Relaxed structures from a DFT study of Re on Mo's site beside a vacancy of Te in free-standing monolayer 2H-MoTe2

They can include metastable forms and reference structures, such as a clean host or a free molecule. Learned potentials proposed many of the starting structures, and made any amorphous part.

A slab (Mo35ReTe71, charge -2, net moment 5 μB), relaxed in HSE06:
107
Lattice="21.0747 0 0 -10.5374 18.2512 0 0 0 20" pbc="T T F"
Te 3.677 1.959 8.052
Te -1.794 5.251 8.065
Te 8.666 17.128 8.068
Te 7.13 2.001 8.176
Te 10.589 2.014 8.242
Te 14.07 2.003 8.174
Te 17.619 1.959 8.2
Te 1.665 5.04 8.211
Te 8.794 5.059 8.2
Te 12.317 5.061 8.207
Te 3.486 8.097 8.178
Te 7.011 8.082 8.207
Te 10.537 8.102 8.248
Te 14.046 8.117 8.202
Te -3.548 8.212 8.182
Te 5.241 11.109 8.248
Te 8.774 11.131 8.199
Te -5.288 11.2 8.245
Te -1.767 11.194 8.189
Te 1.74 11.152 8.199
Te 12.285 11.164 8.206
Te 6.968 14.116 8.186
Te -7.022 14.22 8.177
Te -3.5 14.209 8.196
Te 0.004 14.192 8.233
Te 3.488 14.16 8.187
Te -1.709 17.223 8.188
Te 1.772 17.216 8.198
Te -8.77 17.323 8.22
Te 5.225 5.025 8.311
Te 15.853 5.047 8.307
Te -0.023 8.157 8.265
Te 10.529 14.227 8.304
Te -5.211 17.228 8.256
Te 5.252 17.187 8.263
Mo 7.14 0.01 9.999
Mo 14.012 0.013 10
Mo 3.586 0.099 9.998
Te -0.013 1.995 9.998
Mo 5.373 2.874 10.001
Mo 15.803 2.901 10.001
Mo 8.814 3.045 10
Mo 12.365 3.036 10.001
Mo 2.349 3.129 10.002
Mo 18.92 3.49 10.003
Mo 10.548 6.039 10.002
Mo -0.136 6.091 10.003
Mo 3.392 6.144 10.003
Mo 7.065 6.078 10.002
Mo 14.026 6.107 10.002
Mo -3.448 6.247 10.003
Mo 5.238 9.053 10.002
Mo 8.744 9.124 10.002
Mo 12.319 9.145 10.002
Mo 15.777 9.149 10.002
Mo -1.823 9.219 10.002
Mo 1.8 9.158 10.003
Mo -0.011 12.149 10.001
Mo 7.03 12.13 10.001
Mo 10.521 12.115 10.001
Mo -3.483 12.214 10
Mo 3.462 12.169 10.001
Mo 14.007 12.227 10.001
Mo 5.228 15.101 10
Mo -5.259 15.157 9.999
Mo -1.762 15.226 9.999
Mo 1.784 15.202 10
Mo 8.621 15.207 10
Mo -8.676 15.278 9.999
Re 10.348 17.669 9.998
Mo 7.107 18.12 9.999
Mo 0.03 18.2 9.999
Te 5.226 5.023 11.693
Te 15.852 5.046 11.698
Te -0.023 8.158 11.74
Te 10.53 14.228 11.697
Te -5.211 17.228 11.741
Te 5.252 17.187 11.736
Te 7.13 2 11.824
Te 10.589 2.013 11.759
Te 14.07 2.002 11.827
Te 17.617 1.957 11.802
Te 1.665 5.038 11.794
Te 8.794 5.058 11.802
Te 12.317 5.06 11.796
Te 3.487 8.098 11.828
Te 7.012 8.081 11.798
Te 10.537 8.102 11.755
Te 14.046 8.118 11.802
Te -3.548 8.212 11.823
Te 5.241 11.11 11.756
Te 8.774 11.131 11.804
Te -5.288 11.202 11.757
Te -1.767 11.196 11.813
Te 1.74 11.153 11.805
Te 12.285 11.165 11.796
Te 6.968 14.117 11.815
Te -7.022 14.222 11.822
Te -3.5 14.21 11.803
Te 0.004 14.193 11.767
Te 3.487 14.161 11.814
Te -1.71 17.223 11.811
Te 1.772 17.216 11.801
Te -8.771 17.325 11.776
Te 3.678 1.956 11.948
Te -1.794 5.25 11.941
Te 8.667 17.13 11.929

A slab (Mo35ReTe71, charge -2, net moment 1 μB), relaxed in HSE06:
107
Lattice="21.0747 0 0 -10.5374 18.2512 0 0 0 20" pbc="T T F"
Te 3.563 2.012 8.107
Te 1.741 5.1 8.114
Te -1.734 5.197 8.05
Te 8.663 17.102 8.069
Te 17.634 1.935 8.204
Te 7.071 2.018 8.183
Te 14.071 1.999 8.171
Te 8.796 5.062 8.195
Te 12.333 5.056 8.201
Te 3.504 8.139 8.161
Te 7.026 8.091 8.195
Te 14.066 8.103 8.195
Te -3.519 8.192 8.16
Te 8.779 11.129 8.195
Te -1.763 11.187 8.181
Te 1.733 11.163 8.18
Te 12.295 11.156 8.203
Te 6.958 14.108 8.176
Te -7.026 14.213 8.174
Te -3.517 14.212 8.198
Te -0.011 14.196 8.243
Te 3.475 14.163 8.182
Te -1.737 17.233 8.187
Te 1.755 17.22 8.195
Te -8.813 17.298 8.221
Te 10.568 2.021 8.252
Te 15.901 5.04 8.325
Te 5.222 5.058 8.32
Te -0.001 8.116 8.317
Te 10.552 8.098 8.254
Te 5.238 11.12 8.257
Te -5.276 11.18 8.253
Te 10.522 14.21 8.299
Te -5.25 17.247 8.257
Te 5.24 17.175 8.268
Mo 7.108 0.02 9.999
Mo 13.994 0.013 10
Mo 3.536 0.099 9.999
Te -0.052 1.921 10.003
Mo 5.306 2.908 9.999
Mo 15.817 2.877 10
Mo 12.369 3.04 9.999
Mo 8.776 3.056 9.999
Mo 2.167 3.281 10
Mo 18.925 3.484 10.001
Mo -0.008 5.956 9.999
Mo 10.56 6.026 9.999
Mo 7.08 6.101 9.999
Mo 14.044 6.104 9.999
Mo 3.37 6.198 9.999
Mo -3.356 6.255 10
Mo 5.253 9.05 9.999
Mo 8.748 9.127 10
Mo 12.345 9.139 10
Mo 15.807 9.109 10
Mo -1.841 9.213 9.999
Mo 1.838 9.191 9.999
Mo -0.012 12.134 9.999
Mo 7.036 12.131 10
Mo 10.527 12.102 10
Mo -3.473 12.209 9.999
Mo 3.436 12.177 10
Mo 14.013 12.217 10
Mo 5.218 15.081 10
Mo -5.279 15.166 9.999
Mo -1.786 15.236 9.999
Mo 1.778 15.209 9.999
Mo 8.602 15.176 10.001
Mo -8.681 15.25 10
Re 10.323 17.636 10.002
Mo 7.105 18.095 10.001
Mo 0.009 18.197 9.999
Te 10.568 2.021 11.746
Te 15.901 5.041 11.674
Te 5.222 5.058 11.679
Te -0.001 8.116 11.682
Te 10.552 8.098 11.745
Te 5.238 11.119 11.743
Te -5.276 11.18 11.746
Te 10.522 14.209 11.702
Te -5.249 17.248 11.742
Te 5.239 17.175 11.732
Te 17.632 1.935 11.797
Te 7.071 2.018 11.814
Te 14.071 2 11.828
Te 8.796 5.062 11.803
Te 12.333 5.056 11.797
Te 3.504 8.139 11.838
Te 7.026 8.091 11.804
Te 14.066 8.103 11.804
Te -3.519 8.192 11.839
Te 8.779 11.128 11.805
Te -1.763 11.187 11.818
Te 1.732 11.163 11.819
Te 12.295 11.155 11.797
Te 6.957 14.107 11.825
Te -7.025 14.212 11.826
Te -3.517 14.213 11.8
Te -0.011 14.196 11.755
Te 3.474 14.163 11.817
Te -1.737 17.233 11.811
Te 1.754 17.221 11.803
Te -8.811 17.297 11.78
Te 3.564 2.012 11.892
Te 1.741 5.1 11.885
Te -1.733 5.198 11.95
Te 8.662 17.102 11.934

A slab (Mo35ReTe71, charge +1), relaxed in HSE06:
107
Lattice="21.0747 0 0 -10.5374 18.2512 0 0 0 20" pbc="T T F"
Te -0.001 2.018 8.072
Te 3.489 2.066 8.247
Te 17.583 2.066 8.247
Te 7.018 2.041 8.319
Te 10.537 2.037 8.335
Te 14.055 2.041 8.318
Te -1.771 5.016 8.269
Te 1.77 5.015 8.27
Te 5.275 5.074 8.314
Te 8.783 5.075 8.341
Te 12.29 5.075 8.342
Te 15.799 5.074 8.313
Te -3.519 8.098 8.323
Te 0 8.092 8.306
Te 3.518 8.097 8.323
Te 7.029 8.111 8.344
Te 10.537 8.113 8.349
Te 14.044 8.112 8.343
Te -1.76 11.144 8.328
Te 1.76 11.144 8.329
Te -5.278 11.15 8.341
Te 5.277 11.15 8.341
Te 8.784 11.151 8.341
Te 12.289 11.151 8.342
Te -7.04 14.199 8.316
Te -3.519 14.193 8.324
Te 0 14.194 8.328
Te 3.518 14.193 8.323
Te 7.04 14.199 8.318
Te 10.537 14.19 8.308
Te -5.279 17.243 8.295
Te -1.76 17.244 8.325
Te 1.759 17.244 8.325
Te 5.278 17.243 8.295
Te -8.831 17.256 8.259
Te 8.83 17.256 8.256
Mo 3.446 0.038 10.028
Mo 17.629 0.037 10.028
Re -0.003 0.17 9.951
Mo -1.623 2.923 9.978
Mo 1.622 2.921 9.979
Mo -0.001 6.006 10.045
Mo 6.998 0.012 10.098
Mo 10.536 0.006 10.115
Mo 14.076 0.013 10.098
Mo 5.227 3.045 10.089
Mo 8.769 3.045 10.122
Mo 12.305 3.044 10.122
Mo 15.845 3.045 10.088
Mo 3.5 6.042 10.092
Mo 17.574 6.042 10.091
Mo 7.016 6.077 10.126
Mo 10.536 6.085 10.136
Mo 14.057 6.078 10.125
Mo -1.755 9.097 10.104
Mo 1.754 9.096 10.105
Mo 5.264 9.113 10.125
Mo 8.782 9.129 10.137
Mo 12.292 9.127 10.137
Mo 15.808 9.113 10.125
Mo -3.517 12.166 10.117
Mo -0.001 12.158 10.113
Mo 3.517 12.167 10.117
Mo 7.04 12.184 10.123
Mo 10.535 12.184 10.123
Mo 14.035 12.185 10.123
Mo -5.292 15.224 10.096
Mo -1.764 15.214 10.11
Mo 1.764 15.213 10.11
Mo 5.29 15.224 10.097
Mo -8.81 15.257 10.081
Mo 8.811 15.26 10.082
Te 3.384 2.027 11.832
Te 17.689 2.028 11.831
Te -1.697 4.925 11.818
Te 1.696 4.925 11.818
Te -8.883 17.389 11.797
Te 8.882 17.392 11.8
Te 6.981 2.031 11.89
Te 10.537 2.029 11.905
Te 14.093 2.031 11.89
Te 5.242 5.052 11.899
Te 8.772 5.064 11.918
Te 12.301 5.065 11.917
Te 15.831 5.052 11.899
Te -0.001 8.033 11.864
Te -3.494 8.068 11.894
Te 3.493 8.068 11.895
Te 7.017 8.106 11.918
Te 10.537 8.113 11.928
Te 14.057 8.106 11.919
Te -1.756 11.132 11.895
Te 1.755 11.132 11.894
Te -5.273 11.156 11.904
Te 5.272 11.156 11.905
Te 8.783 11.168 11.919
Te 12.29 11.168 11.917
Te -7.056 14.244 11.889
Te -3.531 14.208 11.891
Te 0 14.196 11.894
Te 3.53 14.208 11.892
Te 7.056 14.244 11.887
Te 10.537 14.238 11.893
Te -1.776 17.247 11.891
Te 1.775 17.247 11.89
Te -5.338 17.274 11.854
Te 5.337 17.274 11.853

A slab (Mo35ReTe71, net moment 1 μB), relaxed in HSE06:
107
Lattice="21.0747 0 0 -10.5374 18.2512 0 0 0 20" pbc="T T F"
Te 0.023 2.002 8.086
Te 3.53 2.042 8.227
Te 17.583 2.055 8.248
Te 1.77 5.068 8.223
Te 8.776 17.228 8.202
Te 7.034 2.033 8.306
Te 10.543 2.034 8.325
Te 14.057 2.039 8.31
Te -1.76 5.008 8.277
Te 5.279 5.079 8.296
Te 8.787 5.075 8.331
Te 12.296 5.075 8.335
Te 15.805 5.072 8.308
Te -3.514 8.094 8.322
Te -0.005 8.103 8.297
Te 3.517 8.109 8.312
Te 7.031 8.117 8.329
Te 10.541 8.115 8.34
Te 14.05 8.111 8.339
Te -5.274 11.148 8.336
Te -1.761 11.147 8.323
Te 1.755 11.149 8.318
Te 5.273 11.152 8.327
Te 8.783 11.152 8.327
Te 12.292 11.155 8.338
Te -7.032 14.199 8.307
Te -3.516 14.191 8.322
Te -0.003 14.192 8.319
Te 3.509 14.189 8.311
Te 7.03 14.194 8.308
Te 10.536 14.191 8.294
Te -5.265 17.234 8.279
Te -1.755 17.239 8.316
Te 1.752 17.239 8.314
Te 5.256 17.235 8.279
Te -8.816 17.259 8.265
Re 20.968 0.098 9.91
Mo 1.671 3.013 9.934
Mo 3.501 0.029 10.03
Mo 17.599 0.014 10.016
Mo -1.618 2.9 9.98
Mo 0.005 6.032 10.042
Mo 7.008 0.001 10.088
Mo 10.538 0.003 10.105
Mo 14.064 0.006 10.087
Mo 8.78 3.041 10.109
Mo 12.307 3.041 10.112
Mo 15.842 3.043 10.081
Mo 5.253 3.052 10.067
Mo 17.576 6.039 10.087
Mo 3.495 6.052 10.071
Mo 7.019 6.086 10.108
Mo 10.54 6.086 10.125
Mo 14.063 6.076 10.119
Mo -5.263 9.113 10.12
Mo -1.753 9.106 10.099
Mo 1.752 9.108 10.094
Mo 5.267 9.12 10.111
Mo 8.782 9.131 10.123
Mo 12.295 9.127 10.128
Mo -7.031 12.186 10.116
Mo -3.515 12.165 10.112
Mo -0.001 12.161 10.106
Mo 3.513 12.167 10.106
Mo 7.034 12.178 10.109
Mo 10.528 12.186 10.111
Mo -5.285 15.226 10.091
Mo -1.759 15.212 10.104
Mo 1.759 15.209 10.101
Mo 5.275 15.219 10.083
Mo 12.267 15.237 10.066
Mo 8.799 15.264 10.063
Te -8.906 17.396 11.739
Te 17.684 2.01 11.823
Te 3.403 2.051 11.799
Te -1.684 4.917 11.808
Te 1.701 4.955 11.823
Te 5.316 17.264 11.844
Te 8.839 17.375 11.807
Te 6.989 2.031 11.873
Te 10.54 2.027 11.896
Te 14.092 2.026 11.879
Te 15.837 5.047 11.892
Te 5.242 5.056 11.874
Te 8.771 5.066 11.901
Te 12.303 5.063 11.906
Te 0 8.048 11.86
Te -3.49 8.066 11.887
Te 3.495 8.071 11.875
Te 7.017 8.108 11.903
Te 10.537 8.114 11.914
Te 14.059 8.105 11.91
Te -1.755 11.136 11.891
Te 1.755 11.136 11.886
Te -5.272 11.156 11.899
Te 5.27 11.157 11.893
Te 8.781 11.169 11.906
Te 12.289 11.173 11.902
Te -7.056 14.246 11.88
Te -3.528 14.207 11.885
Te 0 14.195 11.889
Te 3.525 14.205 11.882
Te 7.051 14.242 11.866
Te 10.531 14.244 11.875
Te -1.772 17.245 11.884
Te 1.77 17.243 11.881
Te -5.316 17.266 11.86

A slab (Mo35ReTe71, net moment 1 μB), relaxed in HSE06:
107
Lattice="21.0747 0 0 -10.5374 18.2512 0 0 0 20" pbc="T T F"
Te -0.024 2.001 8.082
Te 17.545 2.044 8.228
Te 3.492 2.057 8.247
Te -1.77 5.07 8.222
Te -8.775 17.227 8.201
Te 7.019 2.04 8.312
Te 10.532 2.035 8.328
Te 14.04 2.035 8.308
Te 1.76 5.01 8.275
Te 5.27 5.073 8.309
Te 8.778 5.076 8.338
Te 12.287 5.076 8.335
Te 15.796 5.081 8.297
Te -3.517 8.111 8.314
Te 0.005 8.106 8.298
Te 3.514 8.096 8.324
Te 7.025 8.112 8.343
Te 10.534 8.116 8.343
Te 14.044 8.118 8.331
Te 1.761 11.149 8.326
Te 5.274 11.15 8.339
Te -5.273 11.153 8.329
Te -1.755 11.15 8.321
Te 8.782 11.155 8.34
Te 12.291 11.153 8.33
Te -7.028 14.193 8.307
Te -3.507 14.19 8.313
Te 0.004 14.193 8.322
Te 3.516 14.192 8.324
Te 7.032 14.2 8.31
Te 10.539 14.191 8.294
Te -5.255 17.236 8.279
Te -1.751 17.24 8.317
Te 1.755 17.24 8.32
Te 5.264 17.235 8.28
Te 8.814 17.259 8.26
Re 0.103 0.096 9.905
Mo -1.667 3.016 9.932
Mo 3.476 0.016 10.014
Mo 17.575 0.029 10.029
Mo 1.615 2.902 9.977
Mo -0.006 6.033 10.04
Mo 7.01 0.007 10.088
Mo 10.537 0.005 10.109
Mo 14.068 0.003 10.09
Mo 5.233 3.045 10.081
Mo 8.768 3.043 10.115
Mo 12.295 3.042 10.112
Mo 15.821 3.054 10.067
Mo 3.498 6.039 10.088
Mo -3.495 6.053 10.071
Mo 7.012 6.077 10.122
Mo 10.534 6.088 10.128
Mo 14.057 6.087 10.111
Mo -5.268 9.122 10.113
Mo -1.751 9.11 10.096
Mo 1.753 9.107 10.102
Mo 5.262 9.115 10.123
Mo 8.781 9.129 10.131
Mo 12.292 9.132 10.126
Mo -7.033 12.18 10.111
Mo -3.513 12.168 10.108
Mo 0.001 12.163 10.109
Mo 3.515 12.166 10.116
Mo 7.031 12.187 10.118
Mo 10.545 12.187 10.112
Mo -5.275 15.221 10.084
Mo -1.759 15.211 10.103
Mo 1.759 15.213 10.108
Mo 5.284 15.227 10.093
Mo 8.81 15.241 10.066
Mo -8.797 15.263 10.061
Te 8.907 17.399 11.74
Te 3.388 2.012 11.821
Te 17.675 2.053 11.796
Te 1.682 4.917 11.807
Te -1.7 4.955 11.823
Te -5.317 17.266 11.844
Te -8.84 17.374 11.802
Te 6.982 2.027 11.881
Te 10.534 2.029 11.899
Te 14.087 2.032 11.876
Te 5.237 5.047 11.894
Te 8.771 5.065 11.909
Te 12.304 5.067 11.903
Te 15.834 5.057 11.876
Te -0.001 8.048 11.861
Te -3.495 8.071 11.876
Te 3.489 8.065 11.889
Te 7.016 8.106 11.913
Te 10.538 8.115 11.918
Te 14.058 8.11 11.906
Te -1.755 11.136 11.889
Te 1.755 11.137 11.893
Te -5.27 11.158 11.895
Te 5.272 11.157 11.903
Te 8.786 11.175 11.906
Te 12.294 11.171 11.907
Te -7.051 14.243 11.867
Te -3.526 14.206 11.884
Te 0 14.197 11.892
Te 3.529 14.209 11.888
Te 7.058 14.249 11.88
Te 10.544 14.246 11.875
Te -1.771 17.245 11.884
Te 1.772 17.248 11.886
Te 5.317 17.269 11.861

A slab (Mo35ReTe71, charge -1), relaxed in HSE06:
107
Lattice="21.0747 0 0 -10.5374 18.2512 0 0 0 20" pbc="T T F"
Te 3.524 2.011 8.105
Te 17.549 2.011 8.105
Te -1.757 5.088 8.114
Te 1.756 5.088 8.114
Te -8.781 17.226 8.114
Te 8.779 17.226 8.114
Te 7.048 2 8.157
Te 14.025 2 8.157
Te 8.774 5.056 8.186
Te 12.3 5.056 8.186
Te -3.513 8.14 8.159
Te 3.511 8.14 8.159
Te 7.019 8.097 8.186
Te 14.054 8.097 8.187
Te 8.782 11.146 8.185
Te 12.291 11.146 8.185
Te -1.752 11.157 8.181
Te 1.751 11.157 8.181
Te -7.007 14.177 8.163
Te -3.507 14.192 8.179
Te 3.506 14.192 8.179
Te 7.005 14.177 8.163
Te -1.756 17.221 8.18
Te 1.755 17.221 8.18
Te 10.537 2.013 8.275
Te 5.224 5.034 8.334
Te 15.85 5.034 8.335
Te -0.001 8.072 8.327
Te 10.537 8.099 8.273
Te -5.268 11.151 8.278
Te 5.266 11.151 8.278
Te -0.001 14.191 8.268
Te 10.536 14.225 8.329
Te -5.314 17.25 8.33
Te 5.312 17.25 8.33
Mo 7.11 0.041 9.999
Mo 13.963 0.042 9.999
Mo 3.319 0.078 10
Mo 17.754 0.078 10
Te -0.001 2.011 10
Mo 5.296 2.843 10
Mo 15.777 2.843 10
Mo 8.716 3.057 9.999
Mo 12.357 3.057 9.999
Mo 2.186 3.274 10
Mo 18.887 3.274 10
Mo -0.001 5.897 10.001
Mo 10.537 6.001 10
Mo 7.085 6.107 10
Mo 13.988 6.107 10
Mo -3.374 6.197 10.001
Mo 3.373 6.197 10
Mo 5.263 9.052 10
Mo 8.72 9.149 10
Mo 12.353 9.149 10
Mo 15.81 9.053 10.001
Mo -1.847 9.178 10.001
Mo 1.846 9.178 10.001
Mo -0.001 12.103 10
Mo 10.536 12.081 10
Mo -3.446 12.206 10.001
Mo 3.444 12.206 10
Mo 7.087 12.203 10
Mo 13.986 12.203 10
Mo -5.272 15.098 10
Mo 5.271 15.097 10
Mo -1.813 15.234 10
Mo 1.811 15.234 10
Mo -8.626 15.28 10
Mo 8.624 15.28 10
Re 10.536 17.725 10
Mo -0.001 18.162 9.999
Te 10.537 2.013 11.723
Te 5.224 5.033 11.665
Te 15.849 5.033 11.665
Te -0.001 8.073 11.675
Te 10.536 8.098 11.727
Te -5.268 11.152 11.723
Te 5.266 11.151 11.722
Te -0.001 14.191 11.732
Te 10.536 14.225 11.671
Te -5.313 17.25 11.669
Te 5.311 17.25 11.669
Te 7.049 2 11.842
Te 14.024 2 11.843
Te 8.774 5.056 11.813
Te 12.299 5.056 11.814
Te -3.513 8.14 11.842
Te 3.512 8.139 11.842
Te 7.019 8.096 11.813
Te 14.054 8.096 11.814
Te 8.782 11.146 11.815
Te 12.291 11.146 11.815
Te -1.752 11.158 11.82
Te 1.751 11.157 11.82
Te -7.007 14.177 11.837
Te -3.507 14.193 11.821
Te 3.506 14.193 11.821
Te 7.005 14.177 11.837
Te -1.756 17.222 11.819
Te 1.755 17.222 11.819
Te 3.524 2.011 11.895
Te 17.549 2.011 11.895
Te -1.758 5.088 11.887
Te 1.757 5.088 11.886
Te -8.781 17.226 11.886
Te 8.779 17.226 11.886

A slab (Mo35ReTe71, charge -1), relaxed in HSE06:
107
Lattice="21.0747 0 0 -10.5374 18.2512 0 0 0 20" pbc="T T F"
Te 0.059 2.007 8.068
Te 3.583 2.057 8.202
Te 8.723 17.209 8.17
Te 7.048 2.035 8.334
Te 10.55 2.034 8.335
Te 14.059 2.034 8.319
Te 17.577 2.029 8.281
Te -1.755 4.967 8.302
Te 1.79 5.045 8.251
Te 5.301 5.09 8.3
Te 8.801 5.083 8.343
Te 15.816 5.068 8.323
Te -3.51 8.088 8.343
Te -0.003 8.081 8.305
Te 3.522 8.107 8.317
Te -1.765 11.136 8.334
Te 1.75 11.135 8.334
Te 5.272 11.149 8.337
Te 8.788 11.166 8.341
Te -7.048 14.23 8.319
Te -3.525 14.194 8.347
Te -0.01 14.179 8.323
Te 3.495 14.173 8.314
Te 7.024 14.193 8.337
Te 10.537 14.221 8.306
Te -5.248 17.236 8.262
Te -1.747 17.232 8.315
Te 1.74 17.227 8.326
Te 5.217 17.214 8.271
Te 12.307 5.079 8.359
Te 7.04 8.127 8.353
Te 10.55 8.126 8.358
Te 14.056 8.117 8.357
Te -5.279 11.156 8.35
Te 12.292 11.176 8.372
Te -8.879 17.357 8.372
Re 20.737 0.163 9.927
Mo 1.753 2.945 9.913
Mo 3.599 0.104 10.029
Mo -1.585 2.832 9.996
Mo 0.011 6.015 10.05
Mo 7.016 18.197 10.019
Mo 10.531 0 10.114
Mo 12.313 3.033 10.124
Mo 15.833 3.042 10.092
Mo 5.254 3.072 10.078
Mo 8.801 3.052 10.121
Mo 17.583 6.029 10.102
Mo 3.521 6.062 10.077
Mo 7.035 6.088 10.122
Mo 10.544 6.096 10.141
Mo 14.079 6.081 10.136
Mo -5.262 9.122 10.137
Mo -1.742 9.098 10.112
Mo 1.753 9.09 10.103
Mo 5.26 9.124 10.124
Mo 8.796 9.149 10.141
Mo 12.301 9.132 10.147
Mo -7.019 12.215 10.133
Mo -3.515 12.154 10.125
Mo -0.01 12.155 10.115
Mo 3.511 12.16 10.116
Mo 7.029 12.165 10.124
Mo 10.513 12.216 10.131
Mo -5.301 15.249 10.101
Mo -1.749 15.215 10.112
Mo 1.749 15.19 10.108
Mo 5.24 15.216 10.091
Mo 12.255 15.245 10.085
Mo 8.8 15.29 10.075
Mo -3.513 18.226 10.093
Mo 3.514 18.246 10.093
Te -8.959 17.519 11.644
Te 17.677 1.969 11.82
Te 3.432 2.061 11.844
Te -1.671 4.874 11.809
Te 1.722 4.907 11.792
Te 7 2.025 11.865
Te 10.547 2.024 11.907
Te 14.094 2.016 11.889
Te 15.849 5.039 11.909
Te 5.256 5.066 11.888
Te 8.782 5.07 11.918
Te 12.313 5.063 11.913
Te 0.007 8.023 11.869
Te -3.482 8.061 11.897
Te 3.495 8.064 11.891
Te 7.023 8.117 11.909
Te 10.544 8.123 11.932
Te 14.067 8.11 11.928
Te -1.755 11.127 11.903
Te 1.75 11.122 11.889
Te -5.272 11.165 11.917
Te 5.264 11.154 11.909
Te 8.781 11.184 11.927
Te 12.29 11.195 11.907
Te -3.534 14.214 11.881
Te -0.006 14.185 11.9
Te 3.51 14.191 11.895
Te 7.041 14.246 11.86
Te -7.065 14.28 11.901
Te 10.529 14.28 11.899
Te -1.766 17.24 11.898
Te 1.759 17.231 11.884
Te 5.279 17.245 11.861
Te -5.302 17.278 11.882
Te 8.771 17.364 11.874

A slab (Mo35ReTe71, charge -2, net moment 1 μB), relaxed in HSE06:
107
Lattice="21.0747 0 0 -10.5374 18.2512 0 0 0 20" pbc="T T F"
Te 0.027 2.021 8.104
Te 8.708 17.195 8.136
Te 3.583 2.036 8.181
Te 17.546 2 8.226
Te -1.756 5.052 8.225
Te 1.774 5.082 8.217
Te -5.211 17.215 8.22
Te 5.212 17.202 8.241
Te 7.051 2.021 8.303
Te 10.548 2.027 8.306
Te 14.048 2.024 8.284
Te 5.284 5.075 8.288
Te 8.792 5.074 8.315
Te 12.301 5.073 8.324
Te 15.813 5.068 8.287
Te -3.513 8.111 8.304
Te 0.001 8.114 8.276
Te 3.518 8.118 8.291
Te 7.033 8.119 8.327
Te 10.544 8.121 8.327
Te 14.052 8.118 8.319
Te -1.759 11.148 8.301
Te 1.753 11.147 8.307
Te 5.269 11.149 8.313
Te -5.276 11.161 8.314
Te 8.783 11.161 8.312
Te 12.291 11.174 8.335
Te -7.036 14.227 8.285
Te -3.509 14.187 8.31
Te -0.002 14.18 8.297
Te 3.493 14.171 8.287
Te 7.019 14.188 8.311
Te 10.536 14.214 8.27
Te -1.732 17.225 8.287
Te 1.744 17.222 8.298
Te -8.847 17.338 8.321
Re 20.784 0.083 9.881
Mo -1.681 2.962 9.922
Mo 1.779 2.985 9.896
Mo 3.642 0.031 10.004
Mo 15.819 3.03 10.049
Mo 0.003 6.068 10.027
Mo 12.262 15.236 10.045
Mo 8.8 15.277 10.043
Mo 7.006 18.164 9.992
Mo 5.266 3.041 10.055
Mo 8.799 3.042 10.093
Mo 12.307 3.029 10.091
Mo -3.494 6.057 10.057
Mo 3.508 6.08 10.052
Mo 7.031 6.08 10.095
Mo 10.54 6.089 10.108
Mo 14.071 6.082 10.095
Mo -5.267 9.13 10.099
Mo -1.746 9.12 10.08
Mo 1.754 9.114 10.079
Mo 5.259 9.125 10.099
Mo 8.791 9.143 10.11
Mo 12.299 9.131 10.11
Mo -7.017 12.211 10.096
Mo -3.509 12.157 10.093
Mo -0.007 12.161 10.09
Mo 3.509 12.165 10.092
Mo 7.028 12.161 10.097
Mo 10.513 12.209 10.095
Mo -5.274 15.236 10.067
Mo -1.741 15.208 10.085
Mo 1.753 15.188 10.084
Mo 5.231 15.21 10.065
Mo -3.493 18.216 10.066
Mo 0.002 18.245 10.087
Mo 3.512 18.24 10.064
Te -8.932 17.489 11.626
Te 3.44 2.026 11.812
Te 7.007 2.012 11.843
Te 17.673 1.977 11.765
Te -1.696 4.929 11.785
Te 1.717 4.942 11.772
Te 0.003 8.06 11.847
Te 7.041 14.244 11.83
Te 5.276 17.237 11.837
Te 8.786 17.356 11.832
Te 10.549 2.02 11.878
Te 14.094 2.016 11.855
Te 15.85 5.037 11.854
Te 5.243 5.053 11.851
Te 8.779 5.063 11.886
Te 12.314 5.061 11.877
Te -3.49 8.073 11.858
Te 3.493 8.076 11.867
Te 7.02 8.109 11.88
Te 10.543 8.119 11.896
Te 14.065 8.108 11.888
Te -1.756 11.136 11.877
Te 1.751 11.135 11.869
Te -5.273 11.167 11.881
Te 5.265 11.155 11.882
Te 8.783 11.179 11.894
Te 12.291 11.193 11.87
Te -3.523 14.205 11.855
Te -0.001 14.186 11.876
Te 3.511 14.191 11.875
Te -7.057 14.275 11.858
Te 10.534 14.274 11.861
Te -5.266 17.248 11.867
Te -1.751 17.232 11.873
Te 1.765 17.229 11.86
